Relaxed point defects in In2Si2O7 (C2/m)

Each is one defect in a periodic cell, named by the atoms that it adds and removes. Nearby atoms may have rearranged, and its site needn't be the most stable one. Unless it was free, the lattice is the bulk crystal's, which may come from another functional.

One interstitial Fe atom (FeIn16O56Si16, charge +2, atomic moments summing to 3.9 μB), loosely relaxed in r2SCAN:
89
Lattice="4.5471 0 9.1926 6.6506 8.6335 0.0089 -6.6506 8.6335 -0.0089" pbc="T T T"
In -0.02 2.663 0.017
In -0.071 5.965 0.002
In -3.324 10.278 0.015
In 0.004 11.245 0.002
In 0.029 14.569 0.018
In 3.19 6.913 0.34
O 1.324 1.347 0.969
O -2.018 5.644 0.985
O 4.693 5.64 1.017
O 1.384 9.949 0.962
O -1.98 11.569 1.025
O 4.628 11.593 1.026
O 1.321 15.914 1.013
O 1.236 7.265 1.074
O 0.426 4.318 1.297
O -2.9 8.614 1.301
O 3.771 8.641 1.327
O 0.456 12.909 1.286
Si -5.633 8.649 1.846
Si -2.3 4.314 1.892
Si 1.023 8.667 1.902
Si -2.28 12.914 1.885
O 2.797 4.363 2.233
O 6.125 8.672 2.304
O -0.522 8.826 2.29
O 2.807 13.028 2.383
Si 1.251 4.306 2.701
Si 4.58 8.647 2.743
Si -2.065 8.669 2.684
Si 1.23 12.917 2.706
O -1.472 4.319 3.295
O -4.821 8.642 3.26
O 1.852 8.614 3.29
O -1.495 12.91 3.3
O -2.274 7.263 3.51
O 0.964 2.953 3.576
O 0.973 5.64 3.605
O 4.279 7.281 3.587
O -2.428 9.945 3.629
O 4.274 9.98 3.628
O 0.937 11.571 3.566
O 0.9 14.277 3.582
In 2.426 15.537 4.224
In 2.263 1.629 4.619
In 5.569 5.937 4.582
In -0.971 5.965 4.587
In 2.293 6.96 4.608
In 2.274 10.275 4.577
In -1.054 11.247 4.589
In 5.62 11.293 4.581
O 3.603 2.924 5.627
O 3.615 5.628 5.596
O 0.306 7.293 5.598
O 0.334 10.002 5.602
O 6.945 9.975 5.634
O 3.547 11.63 5.579
O 3.602 14.357 5.642
O 6.868 7.278 5.659
O 6.069 4.288 5.886
O 9.342 8.468 5.919
O 2.714 8.624 5.892
O 5.99 12.935 5.919
Si 3.304 4.287 6.477
Si 0.028 8.65 6.461
Si 6.562 8.661 6.512
Si 3.351 12.95 6.47
O -1.55 8.72 6.807
O 1.745 4.297 6.886
Fe 8.412 6.659 6.871
O 1.748 13.24 6.888
O 5.046 8.725 6.978
Si 3.585 0.028 7.283
Si 6.799 4.318 7.322
Si 3.469 8.651 7.323
Si 6.841 12.922 7.313
O 4.148 4.3 7.874
O 7.46 8.476 7.881
O 0.782 8.626 7.893
O 4.075 12.921 7.908
O 3.272 15.913 8.138
O 3.204 1.344 8.158
O -0.118 5.63 8.186
O 6.541 5.72 8.154
O 3.195 7.293 8.186
O 3.162 10.003 8.18
O -0.049 11.63 8.201
O 6.543 11.558 8.163
In 1.206 6.961 9.174
In 7.885 10.266 9.172

One interstitial Fe atom (FeIn16O56Si16, charge +4, atomic moments summing to 3.8 μB), loosely relaxed in r2SCAN:
89
Lattice="4.5471 0 9.1926 6.6506 8.6335 0.0089 -6.6506 8.6335 -0.0089" pbc="T T T"
In -0.085 5.972 0.039
In -3.277 10.284 0.014
In 3.339 10.281 0.038
In 0.023 11.214 0.005
In 0.022 2.687 0.056
In 0.004 14.54 0.073
In 3.16 6.923 0.323
O 1.366 1.347 0.97
O 4.668 5.635 1.046
O -2.05 5.684 1.044
O 1.453 9.996 1.021
O -1.935 11.556 1.021
O 1.203 7.304 1.105
O 4.581 11.62 1.07
O 1.329 15.876 1.107
O 0.398 4.323 1.347
O -2.9 8.586 1.32
O 0.477 12.87 1.28
O 3.788 8.61 1.37
Si -2.31 4.334 1.921
Si -5.628 8.674 1.869
Si 1.049 8.706 1.934
Si -2.272 12.884 1.896
O 2.808 4.241 2.26
O 6.14 8.761 2.329
O -0.498 8.995 2.252
O 2.769 13.202 2.458
Si 1.269 4.27 2.723
Si -2.01 8.738 2.663
Si 1.148 12.861 2.738
Si 4.599 8.663 2.779
O -1.525 4.349 3.345
O -4.808 8.562 3.289
O 1.839 8.587 3.339
O -1.462 12.888 3.306
In 2.606 15.245 3.437
O -2.12 7.305 3.49
O 0.921 2.927 3.598
O 1.033 5.608 3.628
O -2.451 9.957 3.646
O 0.929 11.522 3.584
O 0.833 14.233 3.61
O 4.348 7.309 3.664
O 4.253 9.995 3.661
In 2.249 1.602 4.584
In 5.574 5.917 4.62
In -0.861 5.97 4.577
In 2.347 6.945 4.639
In 2.25 10.249 4.618
In -1.081 11.248 4.648
In 5.608 11.282 4.602
O 3.639 5.579 5.608
O 0.357 7.264 5.646
O 6.959 9.909 5.63
O 0.287 9.979 5.62
O 3.449 11.686 5.587
O 3.516 14.434 5.563
O 3.569 2.868 5.683
O 7.045 7.204 5.821
O 6.095 4.308 5.928
O 2.699 8.62 5.92
O 9.339 8.416 6.015
O 5.867 12.95 5.956
Si 3.264 4.259 6.503
Si 0.034 8.627 6.479
Si 3.364 13.004 6.465
Fe 2.063 15.39 6.454
Si 6.619 8.651 6.598
O 1.682 4.34 6.823
O -1.557 8.607 6.83
O 5.07 8.561 6.908
O 1.753 13.537 6.883
Si 3.504 8.604 7.32
Si 6.798 12.927 7.321
Si 6.804 4.427 7.37
Si 10.269 8.652 7.398
O 4.08 4.271 7.92
O 0.761 8.649 7.924
O 4.014 12.944 7.925
O 7.476 8.551 7.972
O 3.186 15.823 8.067
O -0.162 5.628 8.211
O 6.456 5.753 8.247
O 3.179 7.253 8.173
O 3.239 9.95 8.191
O 6.527 11.551 8.151
O 0.066 11.705 8.213
O 3.268 1.296 8.281
In 1.218 6.958 9.103

One interstitial Fe atom (FeIn16O56Si16, atomic moments summing to 3.7 μB), loosely relaxed in r2SCAN:
89
Lattice="4.5471 0 9.1926 6.6506 8.6335 0.0089 -6.6506 8.6335 -0.0089" pbc="T T T"
In -0.015 2.683 0.02
In -0.029 5.975 0.001
In -3.353 10.295 0.023
In 0.021 14.561 0.008
In 3.272 6.923 0.171
O 1.311 1.351 0.975
O 4.694 5.63 1.029
O -2.004 5.653 0.998
O 1.398 9.96 0.987
O -1.998 11.569 1.026
O 4.595 11.614 1.049
O 1.331 15.925 0.993
O 1.307 7.268 1.051
O 0.465 12.853 1.238
O 0.404 4.323 1.317
O -2.895 8.623 1.293
O 3.756 8.623 1.319
Si -5.639 8.645 1.845
Si -2.321 4.334 1.909
Si 1.057 8.649 1.89
Si -2.301 12.911 1.886
O 2.775 4.346 2.228
O -0.506 8.774 2.223
O 6.115 8.641 2.295
O 2.78 13.09 2.4
Si 1.239 4.305 2.712
Si 4.566 8.626 2.727
Si -2.04 8.663 2.667
Si 1.186 12.914 2.676
O -4.812 8.655 3.242
O -1.491 4.319 3.306
O 1.831 8.619 3.309
O -1.542 12.886 3.31
O 0.733 14.29 3.426
O -2.236 7.261 3.488
O 0.961 2.952 3.582
O 0.959 5.641 3.612
O 4.244 7.274 3.578
O -2.385 9.942 3.611
O 4.266 9.968 3.605
O 0.939 11.583 3.572
In 2.411 15.429 4.128
In 2.271 1.611 4.629
In 5.559 5.942 4.582
In -0.993 5.954 4.637
In 2.286 6.961 4.611
In 2.281 10.289 4.587
In -1.052 11.254 4.607
In 5.613 11.282 4.581
O 3.623 2.934 5.628
O 3.601 5.629 5.603
O 0.3 7.298 5.618
O 0.335 9.988 5.602
O 6.915 9.972 5.621
O 3.579 11.608 5.598
O 6.694 7.294 5.718
O 3.743 14.32 5.726
O 6.072 4.293 5.892
O 2.742 8.621 5.888
O 9.378 8.61 5.946
O 6.05 12.901 5.91
Si 3.31 4.286 6.484
Si 0.019 8.651 6.483
Si 6.529 8.687 6.541
Si 3.368 12.932 6.505
Fe 1.848 15.372 6.586
O 1.757 4.281 6.895
O -1.533 8.747 6.898
O 1.781 13.124 6.908
O 5.033 8.846 7.072
Si 6.846 4.319 7.311
Si 3.454 8.667 7.339
Si 10.226 8.686 7.332
Si 6.854 12.905 7.32
O 4.12 4.311 7.892
O 0.815 8.62 7.891
O 7.454 8.556 7.887
O 4.12 12.877 7.929
O 3.217 1.361 8.223
O -0.1 5.618 8.187
O 6.522 5.66 8.2
O 3.211 7.299 8.192
O 3.104 10.011 8.191
O -0.074 11.615 8.174
O 6.549 11.553 8.175
O 3.281 15.938 8.182
In 1.214 6.959 9.177
In 7.888 10.274 9.182
In 4.543 11.202 9.18

One interstitial Fe atom (FeIn16O56Si16, charge -2, atomic moments summing to 3.7 μB), loosely relaxed in r2SCAN:
89
Lattice="4.5471 0 9.1926 6.6506 8.6335 0.0089 -6.6506 8.6335 -0.0089" pbc="T T T"
In 0.019 2.698 0
In -0.06 5.984 0.042
In -3.329 10.286 0.038
In -0.048 14.551 0.036
In -3.387 6.942 0.109
In 3.281 6.957 0.059
In 0.013 11.162 0.063
O 1.343 1.41 0.985
O -2.061 5.525 0.975
O 1.219 7.378 1.008
O 1.597 10.085 1.023
O -2.024 11.616 0.992
O 1.192 16.013 0.988
O 4.647 5.657 1.081
O 4.721 11.532 1.065
O 0.412 4.334 1.334
O 3.681 8.59 1.345
O 0.389 12.844 1.292
O -2.864 8.626 1.376
Si 1.08 8.772 1.841
Si 0.934 0.105 1.862
O -0.471 9.307 1.868
Si -2.32 12.919 1.912
Si 4.298 12.855 1.928
O 6.027 8.825 2.236
O 2.762 4.278 2.278
O 2.731 12.635 2.307
Si -1.84 8.863 2.627
Si 1.224 4.283 2.738
Si 4.51 8.66 2.728
Si 1.156 12.791 2.711
O -1.545 4.299 3.328
O 1.671 8.611 3.34
O -4.947 8.706 3.257
O -1.568 12.894 3.34
In 2.72 15.343 3.368
O -2.422 10.09 3.531
O 0.797 14.145 3.521
O 0.908 2.939 3.604
O 0.958 5.611 3.636
O 4.275 7.314 3.617
O -1.445 7.656 3.579
O 4.164 9.98 3.622
O 0.829 11.482 3.619
In 2.239 1.59 4.618
In 5.613 5.95 4.57
In -1.005 5.968 4.648
In 2.272 6.95 4.616
In 2.216 10.262 4.64
In 5.562 11.271 4.615
In -1.105 11.26 4.689
O 3.629 5.649 5.61
O 6.851 9.939 5.625
O 3.553 11.59 5.639
O 3.557 2.951 5.667
O 6.804 7.26 5.728
O 0.249 9.91 5.67
O 0.389 7.18 5.761
O 3.78 14.3 5.791
O 6.054 4.304 5.927
O 2.717 8.616 5.917
O 6.042 12.907 5.928
Fe 2.068 15.325 5.918
O 9.373 8.658 5.952
Si 3.289 4.327 6.501
Si 0.009 8.552 6.546
Si 3.369 12.92 6.549
Si 6.548 8.637 6.551
O 1.742 4.404 6.93
O -1.551 8.511 6.943
O 1.772 13.128 6.888
O 5.026 8.659 7.058
Si 6.856 4.344 7.331
Si 10.195 8.606 7.339
Si 6.833 12.947 7.342
Si 3.447 8.616 7.362
O 4.107 4.321 7.903
O 7.436 8.631 7.911
O 0.787 8.611 7.97
O 4.096 12.829 7.979
O 3.29 1.306 8.231
O -0.166 5.629 8.245
O 6.496 5.653 8.241
O 3.135 7.273 8.233
O 3.149 9.983 8.195
O -0.054 11.619 8.17
O 6.578 11.577 8.167
O 3.174 15.891 8.198
In 7.963 10.301 9.155

One interstitial Fe atom (FeIn16O56Si16, charge -1, atomic moments summing to 2.8 μB), loosely relaxed in r2SCAN:
89
Lattice="4.5471 0 9.1926 6.6506 8.6335 0.0089 -6.6506 8.6335 -0.0089" pbc="T T T"
In -0.034 2.649 0.031
In 3.4 6.945 0.064
In -3.392 10.26 0.069
O 1.291 1.316 1.028
O -1.992 5.656 0.981
O 1.369 7.251 1.002
O 1.337 9.946 1.001
O -2.026 11.574 1.018
O 4.602 11.617 1.041
O 1.36 15.9 0.999
O 4.756 5.645 1.066
O 0.457 12.86 1.25
O 0.408 4.307 1.299
O -2.894 8.583 1.3
O 3.766 8.647 1.298
Si -2.326 4.339 1.894
Si -5.621 8.586 1.891
Si 1.049 8.598 1.87
Si -2.293 12.923 1.873
O 2.783 4.38 2.218
O -0.517 8.589 2.236
O 6.123 8.555 2.323
O 2.779 13.062 2.358
Si 1.246 4.323 2.69
Si -2.061 8.587 2.689
Si 4.564 8.605 2.709
Si 1.193 12.959 2.686
O -1.486 4.321 3.281
O -4.795 8.627 3.281
O 1.824 8.62 3.293
O -1.55 12.852 3.303
O 4.194 7.252 3.538
O 0.756 14.324 3.457
O 0.969 2.972 3.556
O 0.946 5.659 3.581
O -2.325 7.239 3.565
O -2.359 9.926 3.566
O 4.281 9.953 3.585
O 0.954 11.608 3.576
In 5.532 5.92 4.513
In 2.272 1.645 4.59
In -0.994 5.948 4.627
In 2.276 6.965 4.605
In 2.293 10.289 4.561
In -1.041 11.214 4.576
In 5.601 11.297 4.558
In 2.376 15.541 4.564
O 3.615 2.948 5.588
O 3.58 5.621 5.593
O 0.307 7.296 5.607
O 0.367 9.972 5.584
O 6.908 10.021 5.582
O 3.6 11.578 5.598
O 3.832 14.24 5.702
O 6.362 7.408 5.754
O 6.035 4.235 5.86
O 2.795 8.624 5.873
O 9.414 8.724 5.913
O 6.124 12.886 5.882
Si 3.318 4.275 6.479
Si 0.019 8.648 6.476
Si 3.36 12.913 6.495
Si 6.453 8.815 6.561
Fe 7.742 6.386 6.72
O -1.527 8.782 6.861
O 1.749 12.999 6.887
O 1.784 4.264 6.961
O 5.003 9.126 7.173
Si 3.571 0.061 7.298
Si 6.785 4.191 7.292
Si 6.866 12.9 7.315
Si 3.443 8.728 7.352
O 4.136 4.287 7.881
O 0.813 8.59 7.883
O 7.421 8.651 7.852
O 4.102 12.871 7.927
O -0.132 11.485 8.138
O 3.205 1.374 8.208
O 6.456 5.517 8.205
O -0.099 5.625 8.159
O 3.26 7.339 8.188
O 3.005 10.047 8.202
O 6.531 11.575 8.194
O 3.378 15.988 8.202
In 4.537 5.971 9.184
In 1.218 6.945 9.168
In 7.867 10.29 9.184
In 4.52 11.205 9.173
In 4.584 14.566 9.186

One interstitial Fe atom (FeIn16O56Si16, charge +1, atomic moments summing to 3 μB), loosely relaxed in r2SCAN:
89
Lattice="4.5471 0 9.1926 6.6506 8.6335 0.0089 -6.6506 8.6335 -0.0089" pbc="T T T"
In -0.011 2.693 0.034
In -0.027 5.976 0.012
In -3.34 10.29 0.025
In 3.329 10.28 0.021
In 0.011 14.556 0.01
In 3.283 6.941 0.128
O 1.32 1.363 0.984
O 4.688 5.632 1.025
O -2.006 5.682 1.007
O 1.305 7.274 1.04
O 1.404 9.978 1.013
O -1.982 11.568 1.022
O 1.315 15.931 0.972
O 4.531 11.653 1.068
O 0.515 12.849 1.218
O 0.389 4.317 1.334
O -2.908 8.613 1.298
O 3.75 8.612 1.333
Si -5.641 8.649 1.837
Si -2.328 4.377 1.931
Si 1.057 8.648 1.887
Si -2.301 12.911 1.882
O 2.776 4.314 2.228
O -0.512 8.793 2.197
O 6.115 8.668 2.296
O 2.78 13.26 2.491
Si 1.243 4.292 2.721
Si 4.568 8.63 2.735
Si -2.035 8.66 2.662
Si 1.168 12.942 2.68
O -4.81 8.615 3.234
O -1.496 4.324 3.324
O 1.813 8.612 3.317
O -1.527 12.888 3.302
O 0.684 14.331 3.391
O -2.218 7.249 3.483
O 0.962 2.936 3.589
O 0.973 5.626 3.625
O 4.267 7.286 3.609
O -2.39 9.935 3.613
O 4.257 9.978 3.603
O 0.961 11.618 3.59
In 2.45 15.354 3.949
In 2.27 1.582 4.618
In 5.558 5.946 4.606
In -0.972 5.951 4.636
In 2.287 6.959 4.612
In 2.271 10.277 4.589
In -1.067 11.266 4.609
In 5.614 11.272 4.585
O 3.603 2.922 5.635
O 3.603 5.623 5.604
O 0.297 7.296 5.623
O 6.921 9.946 5.606
O 0.301 9.986 5.595
O 3.577 11.602 5.594
O 3.711 14.321 5.715
O 6.786 7.263 5.761
O 6.068 4.299 5.903
O 2.725 8.623 5.887
O 6.026 12.904 5.917
O 9.398 8.612 5.966
Fe 1.941 15.362 6.387
Si 3.3 4.282 6.49
Si 0.009 8.651 6.488
Si 3.363 12.917 6.506
Si 6.551 8.677 6.555
O 1.747 4.287 6.901
O -1.534 8.7 6.95
O 1.777 13.14 6.9
O 5.033 8.787 7.022
Si 6.845 4.324 7.325
Si 3.456 8.654 7.332
Si 6.843 12.903 7.323
Si 10.219 8.686 7.366
O 4.114 4.305 7.9
O 0.83 8.634 7.884
O 7.445 8.594 7.917
O 4.111 12.88 7.93
O -0.111 5.621 8.186
O 6.525 5.656 8.224
O 3.208 7.285 8.183
O 3.133 10.001 8.19
O 6.541 11.543 8.165
O -0.065 11.611 8.181
O 3.227 15.901 8.156
O 3.222 1.348 8.277
In 1.215 6.964 9.155
In 4.55 11.198 9.183

One interstitial Fe atom (FeIn16O56Si16, charge +3, atomic moments summing to 4.8 μB), loosely relaxed in r2SCAN:
89
Lattice="4.5471 0 9.1926 6.6506 8.6335 0.0089 -6.6506 8.6335 -0.0089" pbc="T T T"
In 0.007 2.68 0.048
In -0.072 5.969 0.018
In -3.307 10.289 0.02
In 0.004 14.559 0.019
In 3.174 6.915 0.314
O 1.348 1.337 0.981
O 4.682 5.639 1.03
O -2.031 5.682 1.023
O 1.436 9.986 0.975
O -1.952 11.571 1.004
O 1.217 7.295 1.087
O 4.554 11.626 1.062
O 1.323 15.879 1.056
O 0.483 12.88 1.249
O 0.403 4.317 1.338
O -2.909 8.593 1.311
O 3.768 8.621 1.349
Si -2.319 4.346 1.912
Si -5.632 8.647 1.858
Si 1.044 8.705 1.903
Si -2.273 12.897 1.884
O 2.806 4.286 2.248
O -0.507 8.968 2.216
O 6.128 8.712 2.306
O 2.77 13.239 2.457
Si 1.267 4.269 2.72
Si -2.018 8.73 2.652
Si 1.152 12.885 2.708
Si 4.586 8.652 2.756
O -1.52 4.344 3.327
O -4.812 8.545 3.274
O 1.823 8.603 3.316
O -1.466 12.897 3.292
O -2.129 7.301 3.482
O 0.946 2.921 3.593
O 1.015 5.611 3.62
O 4.307 7.294 3.623
O -2.442 9.963 3.622
O 4.258 9.986 3.636
O 0.94 11.541 3.559
O 0.807 14.244 3.582
In 2.591 15.252 3.613
In 2.254 1.567 4.617
In 5.563 5.932 4.62
In -0.887 5.967 4.583
In 2.325 6.954 4.621
In 2.257 10.26 4.598
In -1.083 11.257 4.63
In 5.607 11.283 4.592
O 3.627 5.603 5.603
O 0.335 7.285 5.628
O 6.926 9.929 5.622
O 0.287 9.986 5.607
O 3.494 11.662 5.571
O 3.458 14.408 5.556
O 3.58 2.892 5.658
O 6.936 7.227 5.754
O 6.054 4.295 5.926
O 2.713 8.624 5.897
O 5.929 12.953 5.92
O 9.374 8.506 5.971
Si 3.281 4.27 6.491
Si 0.029 8.641 6.484
Si 3.306 12.979 6.451
Si 6.577 8.646 6.554
Fe 1.965 15.403 6.553
O 1.706 4.331 6.838
O -1.531 8.636 6.918
O 1.73 13.356 6.9
O 5.051 8.653 6.97
Si 3.595 0.05 7.345
Si 3.475 8.63 7.323
Si 6.814 12.93 7.303
Si 6.801 4.368 7.356
O 4.086 4.287 7.913
O 7.477 8.501 7.913
O 0.814 8.647 7.899
O 4.058 12.954 7.873
O 6.532 11.556 8.136
O 3.184 15.87 8.092
O -0.143 5.633 8.188
O 6.496 5.723 8.227
O 3.185 7.272 8.178
O 3.188 9.984 8.18
O -0.022 11.658 8.214
O 3.239 1.329 8.259
In 1.215 6.96 9.117
In 7.883 10.272 9.187
In 4.56 11.231 9.16
